Relaxed structures from a DFT study of Hf(NMe2)4 adsorbed on bare monoclinic ZrO2(-111)

They can include metastable forms and reference structures, such as a clean host or a free molecule. Learned potentials proposed many of the starting structures, and made any amorphous part.

A slab (C8H24HfN4O72Zr36), relaxed in r2SCAN+rVV10 with the first 36 atoms held:
145
Lattice="11.9703 0 0 -4.9808 11.1149 0 0 0 33" pbc="T T F"
O 8.003 3.232 5
O 2.352 6.937 5
O -3.298 10.642 5
O 10.682 0.442 5.446
O 5.032 4.147 5.446
O -0.619 7.852 5.446
O 4.436 0.532 5.537
O -1.214 4.237 5.537
O 5.106 7.942 5.537
O 8.232 0.659 5.926
Zr 9.528 2.347 5.899
O 2.582 4.364 5.926
Zr 3.877 6.052 5.899
O -3.069 8.069 5.926
Zr -1.773 9.757 5.899
O 1.8 2.027 6.142
O 8.12 5.732 6.142
O 2.47 9.437 6.142
Zr 3.832 2.599 6.155
Zr -1.819 6.304 6.155
Zr 4.501 10.009 6.155
Zr 6.307 0.128 6.431
Zr 0.589 0.353 6.428
Zr 0.657 3.833 6.431
Zr 6.909 4.058 6.428
Zr 6.976 7.538 6.431
Zr 1.258 7.763 6.428
O 5.876 2.143 6.948
O 0.226 5.848 6.948
O 6.546 9.553 6.948
O -0.562 2.257 7.149
O 5.758 5.962 7.149
O 0.108 9.667 7.149
O 8.593 3.098 7.498
O 2.943 6.803 7.498
O -2.708 10.508 7.498
O 3.777 2.948 8.141
O -1.871 6.654 8.13
O 4.432 10.377 8.134
O 6.702 0.221 8.518
O 1.04 3.918 8.513
O 7.358 7.61 8.51
O 0.24 0.321 8.735
O 6.565 3.994 8.742
O 0.919 7.718 8.734
Zr -0.104 5.773 9.043
Zr 5.551 2.061 9.057
Zr 6.193 9.493 9.062
O 4.255 0.475 9.196
O -1.404 4.182 9.227
O 4.922 7.87 9.199
Zr -0.279 2.304 9.33
Zr 6.044 5.986 9.276
Zr 0.399 9.709 9.286
Zr 8.618 3.59 9.521
Zr 2.972 7.312 9.511
Zr -2.686 11.024 9.5
O 9.739 1.733 9.626
O 4.082 5.417 9.579
O -1.55 9.14 9.601
Zr 2.802 3.831 9.75
Zr -2.852 7.552 9.726
Zr 8.472 0.116 9.794
O 1.783 1.893 10.074
O 8.11 5.58 10.074
O 2.444 9.304 10.096
O -3.983 9.409 10.24
O 7.298 1.976 10.348
O 1.644 5.676 10.293
O -1.069 6.676 10.644
O 5.191 10.324 10.644
O 4.561 2.936 10.678
O 6.033 6.425 11.298
O 0.423 10.237 11.309
O -0.225 2.834 11.355
O 3.256 7.315 11.633
O 8.918 3.621 11.724
O -2.384 11.073 11.657
O -3.205 7.507 11.797
O 8.151 0.066 11.933
O 2.453 3.746 11.864
Zr 1.411 1.814 12.318
Zr 7.722 5.559 12.34
Zr -3.633 9.484 12.329
O 0.183 0.162 12.379
Zr 7.679 2.056 12.441
Zr 2.039 5.76 12.365
Zr 2.107 9.247 12.37
Zr -1.13 7.09 12.602
O 0.908 7.576 12.641
Zr 4.496 3.296 12.656
O 6.538 3.868 12.673
O 6.401 8.878 12.666
Zr 5.205 10.646 12.743
O 5.754 1.542 12.92
O 0.134 5.233 12.936
Zr 5.109 7.24 12.884
Zr -0.518 10.965 12.906
Zr -1.264 3.708 12.955
O -2.343 5.584 13.22
O -1.725 9.076 13.234
O 3.892 5.35 13.283
O 3.279 1.756 13.37
O 3.953 9.075 13.352
O 9.566 1.665 13.461
O 6.667 6.399 13.792
O 1.003 10.065 13.806
O 0.218 2.421 13.903
H -3.796 11.01 14.601
H 7.737 9.245 14.694
N 6.105 10.598 14.915
H 7.962 0.318 14.991
H 8.191 3.59 15.066
C -4.453 10.27 15.07
N -1.679 3.841 15.221
H 8.711 5.258 15.348
Hf 10.82 1.69 15.428
H 5.639 8.62 15.53
C 8.926 4.213 15.59
H 0.277 4.525 15.623
H -0.952 5.805 15.574
H 4.314 9.781 15.723
H 1.731 2.757 15.809
C 5.389 9.66 15.799
H 7.059 1.55 15.896
C -0.755 4.764 15.878
C 7.843 0.773 15.977
H -4.153 10.239 16.124
N 9.083 1.307 16.492
H 2.447 11.101 16.625
H 8.75 4.068 16.661
C 1.601 2.281 16.781
H 5.684 9.8 16.846
H 2.378 1.505 16.878
N 0.273 1.709 16.902
H -0.859 4.717 16.971
H 1.794 3.026 17.568
C 8.884 1.768 17.852
H 8.006 2.429 17.93
C 0.153 1.004 18.165
H 9.749 2.329 18.213
H 0.938 0.239 18.27
H 11.158 0.504 18.25
H 8.71 0.931 18.548
H 0.259 1.685 19.024

A slab (C8H24HfN4O72Zr36), relaxed in r2SCAN+rVV10 with the first 36 atoms held:
145
Lattice="11.9703 0 0 -4.9808 11.1149 0 0 0 33" pbc="T T F"
O 8.003 3.232 5
O 2.352 6.937 5
O -3.298 10.642 5
O 10.682 0.442 5.446
O 5.032 4.147 5.446
O -0.619 7.852 5.446
O 4.436 0.532 5.537
O -1.214 4.237 5.537
O 5.106 7.942 5.537
O 8.232 0.659 5.926
Zr 9.528 2.347 5.899
O 2.582 4.364 5.926
Zr 3.877 6.052 5.899
O -3.069 8.069 5.926
Zr -1.773 9.757 5.899
O 1.8 2.027 6.142
O 8.12 5.732 6.142
O 2.47 9.437 6.142
Zr 3.832 2.599 6.155
Zr -1.819 6.304 6.155
Zr 4.501 10.009 6.155
Zr 6.307 0.128 6.431
Zr 0.589 0.353 6.428
Zr 0.657 3.833 6.431
Zr 6.909 4.058 6.428
Zr 6.976 7.538 6.431
Zr 1.258 7.763 6.428
O 5.876 2.143 6.948
O 0.226 5.848 6.948
O 6.546 9.553 6.948
O -0.562 2.257 7.149
O 5.758 5.962 7.149
O 0.108 9.667 7.149
O 8.593 3.098 7.498
O 2.943 6.803 7.498
O -2.708 10.508 7.498
O 3.778 2.948 8.142
O -1.871 6.654 8.13
O 4.433 10.377 8.135
O 6.703 0.221 8.518
O 1.04 3.918 8.513
O 7.358 7.61 8.51
O 0.24 0.321 8.735
O 6.565 3.994 8.742
O 0.919 7.718 8.734
Zr -0.104 5.774 9.043
Zr 5.552 2.061 9.057
Zr 6.194 9.493 9.062
O 4.255 0.475 9.196
O -1.404 4.182 9.227
O 4.922 7.87 9.199
Zr -0.279 2.304 9.329
Zr 6.044 5.986 9.276
Zr 0.4 9.709 9.286
Zr 8.618 3.589 9.521
Zr 2.972 7.312 9.511
Zr -2.686 11.024 9.499
O 9.739 1.733 9.625
O 4.083 5.417 9.579
O -1.549 9.14 9.601
Zr 2.802 3.831 9.749
Zr -2.852 7.552 9.726
Zr 8.472 0.116 9.794
O 1.783 1.893 10.073
O 8.111 5.58 10.074
O 2.444 9.304 10.096
O -3.982 9.409 10.241
O 7.298 1.976 10.348
O 1.645 5.676 10.293
O -1.068 6.676 10.645
O 5.192 10.325 10.644
O 4.561 2.936 10.678
O 6.034 6.425 11.298
O 0.424 10.238 11.309
O -0.225 2.832 11.354
O 3.257 7.315 11.633
O 8.92 3.62 11.725
O -2.384 11.073 11.657
O -3.204 7.507 11.798
O 8.151 0.066 11.933
O 2.453 3.747 11.863
Zr 1.412 1.814 12.317
Zr 7.723 5.559 12.34
Zr -3.632 9.484 12.329
O 0.184 0.162 12.383
Zr 7.68 2.056 12.442
Zr 2.04 5.76 12.365
Zr 2.108 9.247 12.37
Zr -1.13 7.091 12.602
O 0.909 7.576 12.641
Zr 4.497 3.296 12.656
O 6.539 3.868 12.671
O 6.402 8.877 12.664
Zr 5.205 10.645 12.744
O 5.756 1.543 12.924
O 0.134 5.234 12.937
Zr 5.11 7.24 12.884
Zr -0.517 10.966 12.907
Zr -1.262 3.709 12.955
O -2.342 5.585 13.22
O -1.724 9.076 13.234
O 3.893 5.349 13.283
O 3.281 1.755 13.369
O 3.954 9.074 13.352
O 9.567 1.661 13.465
O 6.668 6.399 13.792
O 1.005 10.066 13.806
O 0.221 2.425 13.899
H -3.793 10.999 14.6
H 7.734 9.235 14.693
N 6.107 10.593 14.917
H 7.961 0.333 15.03
H 8.189 3.569 15.052
C -4.452 10.26 15.071
N -1.684 3.834 15.218
H 8.696 5.239 15.344
Hf 10.83 1.686 15.425
H 5.636 8.616 15.528
C 8.917 4.194 15.583
H 0.266 4.532 15.63
H -0.973 5.803 15.581
H 4.313 9.779 15.722
H 1.743 2.785 15.783
C 5.388 9.655 15.799
C -0.769 4.762 15.882
C 7.862 0.776 16.025
H 7.075 1.552 15.968
H -4.151 10.227 16.124
N 9.111 1.306 16.519
H 8.737 4.042 16.652
H 2.481 11.095 16.672
H 2.409 1.533 16.839
C 1.625 2.302 16.752
H 5.683 9.792 16.846
N 0.303 1.716 16.881
H -0.875 4.71 16.974
H 1.816 3.044 17.542
C 8.937 1.764 17.884
H 8.062 2.426 17.979
C 0.203 1.003 18.141
H 1 0.249 18.236
H 11.216 0.488 18.23
H 9.81 2.323 18.23
H 8.775 0.926 18.581
H 0.304 1.681 19.002

A slab (C8H24HfN4O72Zr36), relaxed in r2SCAN+rVV10 with the first 36 atoms held:
145
Lattice="11.9703 0 0 -4.9808 11.1149 0 0 0 33" pbc="T T F"
O 8.003 3.232 5
O 2.352 6.937 5
O -3.298 10.642 5
O 10.682 0.442 5.446
O 5.032 4.147 5.446
O -0.619 7.852 5.446
O 4.436 0.532 5.537
O -1.214 4.237 5.537
O 5.106 7.942 5.537
O 8.232 0.659 5.926
Zr 9.528 2.347 5.899
O 2.582 4.364 5.926
Zr 3.877 6.052 5.899
O -3.069 8.069 5.926
Zr -1.773 9.757 5.899
O 1.8 2.027 6.142
O 8.12 5.732 6.142
O 2.47 9.437 6.142
Zr 3.832 2.599 6.155
Zr -1.819 6.304 6.155
Zr 4.501 10.009 6.155
Zr 6.307 0.128 6.431
Zr 0.589 0.353 6.428
Zr 0.657 3.833 6.431
Zr 6.909 4.058 6.428
Zr 6.976 7.538 6.431
Zr 1.258 7.763 6.428
O 5.876 2.143 6.948
O 0.226 5.848 6.948
O 6.546 9.553 6.948
O -0.562 2.257 7.149
O 5.758 5.962 7.149
O 0.108 9.667 7.149
O 8.593 3.098 7.498
O 2.943 6.803 7.498
O -2.708 10.508 7.498
O 3.779 2.948 8.13
O -1.887 6.673 8.135
O 4.446 10.357 8.142
O 6.691 0.214 8.513
O 1.038 3.905 8.509
O 7.371 7.63 8.518
O 0.245 0.29 8.741
O 6.57 4.013 8.735
O 0.909 7.73 8.735
Zr 5.547 2.068 9.043
Zr -0.127 5.789 9.062
Zr 6.221 9.471 9.056
O 4.246 0.477 9.227
O -1.398 4.165 9.2
O 4.926 7.885 9.202
Zr -0.277 2.281 9.276
Zr 6.05 6.003 9.286
Zr 0.391 9.713 9.33
Zr 8.623 3.607 9.511
Zr 2.964 7.319 9.5
Zr -2.683 11.001 9.52
O 9.732 1.713 9.578
O 4.1 5.434 9.598
O -1.561 9.143 9.629
Zr 2.799 3.845 9.725
Zr 8.452 0.126 9.75
Zr -2.829 7.525 9.795
O 1.788 1.875 10.073
O 8.096 5.6 10.097
O 2.452 9.303 10.072
O 1.668 5.701 10.239
O 7.296 1.971 10.294
O -4.003 9.386 10.344
O 4.583 2.973 10.644
O -1.13 6.615 10.647
O 5.233 10.354 10.676
O -0.288 2.718 11.301
O 6.071 6.515 11.311
O 0.448 10.25 11.355
O 8.905 3.612 11.635
O 3.268 7.367 11.657
O -2.389 11.034 11.72
O 2.444 3.798 11.797
O 8.104 0.038 11.865
O -3.147 7.477 11.936
Zr 1.4 1.853 12.343
Zr 2.018 5.775 12.325
Zr 2.075 9.222 12.319
Zr 7.689 2.054 12.366
Zr 7.76 5.542 12.376
O 0.851 7.568 12.352
Zr -3.625 9.466 12.439
Zr 4.521 3.38 12.603
O 0.219 0.158 12.699
O 6.561 3.868 12.657
O 0.084 5.176 12.679
Zr -1.111 6.946 12.745
Zr 5.162 10.7 12.656
O 5.782 1.522 12.921
Zr -1.212 3.534 12.886
Zr 5.13 7.256 12.902
O 6.409 8.944 12.884
Zr -0.599 11.113 12.953
O 3.304 1.876 13.222
O 3.925 5.365 13.233
O 9.543 1.647 13.284
O -2.361 5.372 13.355
O 3.943 9.162 13.379
O -1.733 9.097 13.453
O 0.347 2.695 13.795
O 6.656 6.366 13.809
O 0.876 9.795 13.903
H 1.901 7.28 14.541
H 1.441 5.53 14.713
N -0.163 6.918 14.914
H -3.724 9.415 14.989
H 1.922 0.216 15.076
C 1.243 6.569 15.055
N 4.042 0.17 15.226
Hf -0.504 9.107 15.435
H 4.955 2.062 15.533
H -0.658 4.933 15.48
H 6.065 0.672 15.574
H 2.65 1.737 15.556
H 7.863 7.803 15.619
C 2.733 0.651 15.667
H -1.957 6.121 15.722
C 5.065 1.011 15.849
C -0.883 5.969 15.78
H 2.532 9.098 15.791
C -3.669 8.779 15.878
H 1.562 6.575 16.105
N -2.312 8.674 16.362
H 7.639 9.258 16.617
H 2.543 0.386 16.715
H -0.563 6.069 16.825
C 2.252 9.301 16.825
H 4.981 0.992 16.943
N 0.811 9.289 17
H 2.672 10.286 17.085
H 2.75 8.561 17.47
H -2.895 7.097 17.653
C -2.349 8.052 17.677
H -1.346 7.843 18.05
C 0.473 9.701 18.349
H -2.857 8.695 18.413
H -0.599 9.877 18.454
H 0.987 10.637 18.611
H 0.769 8.952 19.099
